Relaxed surfaces of Fe15Ge13 (R-3m)

Miller indices refer to the conventional cell with roughly a = 5.0 Å, c = 54.8 Å. A slab's termination, or an adsorbate's site, needn't be the most stable one. Unless it was free, the lattice is the bulk crystal's, which may come from another functional.

A (0001) slab (Fe15Ge13, net moment 6.5 μB), relaxed in RPBE with the first 16 atoms held:
28
Lattice="5.0168 0 0 -2.5084 4.3446 0 0 0 30.7731" pbc="T T F"
Ge 0 0 11.174
Fe -1.252 2.174 11.174
Fe 1.252 2.174 11.174
Fe 0 4.342 11.174
Ge 2.508 1.448 13.218
Ge 0 2.896 13.245
Fe 2.508 0.024 15.273
Fe 1.275 2.16 15.273
Fe 3.742 2.16 15.273
Ge 0 0 15.424
Ge 0 2.896 17.397
Fe 1.275 0.736 17.549
Fe 3.742 0.736 17.549
Fe 2.508 2.873 17.549
Ge 0 0 19.577
Ge 2.508 1.448 19.603
Ge 0 0 6.71
Fe 2.508 0 7.119
Fe -1.254 2.172 7.119
Fe 1.254 2.172 7.119
Ge 2.508 1.448 9.108
Ge 0 2.896 9.108
Fe 1.254 0.724 21.651
Fe 3.763 0.724 21.651
Ge 0 2.896 21.715
Fe 2.508 2.897 21.651
Ge 0 0 23.787
Ge 2.508 1.448 23.813

A (0001) slab with N added as an adsorbate (Fe15Ge13N, net moment 4.3 μB), relaxed in RPBE with the first 22 atoms held:
29
Lattice="5.0168 0 0 -2.5084 4.3446 0 0 0 30.7731" pbc="T T F"
Ge 0 0 5.736
Ge 2.508 1.448 5.711
Ge 0 2.896 7.808
Fe 1.254 0.724 7.872
Fe 3.763 0.724 7.872
Fe 2.508 2.897 7.872
Ge 0 0 9.946
Ge 2.508 1.448 9.92
Fe 1.275 0.736 11.974
Fe 3.742 0.736 11.974
Fe 2.508 2.873 11.974
Ge 0 2.896 12.126
Ge 0 0 14.099
Fe 2.508 0.024 14.251
Fe 1.275 2.16 14.251
Fe 3.742 2.16 14.251
Ge 2.508 1.448 16.305
Ge 0 2.896 16.279
Ge 0 0 18.349
Fe -1.252 2.174 18.349
Fe 1.252 2.174 18.349
Fe 0 4.342 18.349
Ge 2.508 1.448 20.415
Ge 0 2.896 20.395
Fe -1.25 2.175 22.435
Fe 1.25 2.174 22.435
Fe 0 4.34 22.435
Ge 0 0 22.589
N 2.508 1.448 23.516

A (0001) slab with O added as an adsorbate (Fe15Ge13O, net moment 5.8 μB), relaxed in RPBE with the first 22 atoms held:
29
Lattice="5.0168 0 0 -2.5084 4.3446 0 0 0 30.7731" pbc="T T F"
Ge 0 0 5.736
Ge 2.508 1.448 5.711
Ge 0 2.896 7.808
Fe 1.254 0.724 7.872
Fe 3.763 0.724 7.872
Fe 2.508 2.897 7.872
Ge 0 0 9.946
Ge 2.508 1.448 9.92
Fe 1.275 0.736 11.974
Fe 3.742 0.736 11.974
Fe 2.508 2.873 11.974
Ge 0 2.896 12.126
Ge 0 0 14.099
Fe 2.508 0.024 14.251
Fe 1.275 2.16 14.251
Fe 3.742 2.16 14.251
Ge 2.508 1.448 16.305
Ge 0 2.896 16.279
Ge 0 0 18.349
Fe -1.252 2.174 18.349
Fe 1.252 2.174 18.349
Fe 0 4.342 18.349
Ge 2.508 1.448 20.418
Ge 0 2.896 20.402
Fe 2.509 0.007 22.416
Fe 1.26 2.169 22.416
Fe 3.757 2.169 22.416
Ge 0 0 22.67
O 0 2.896 23.642
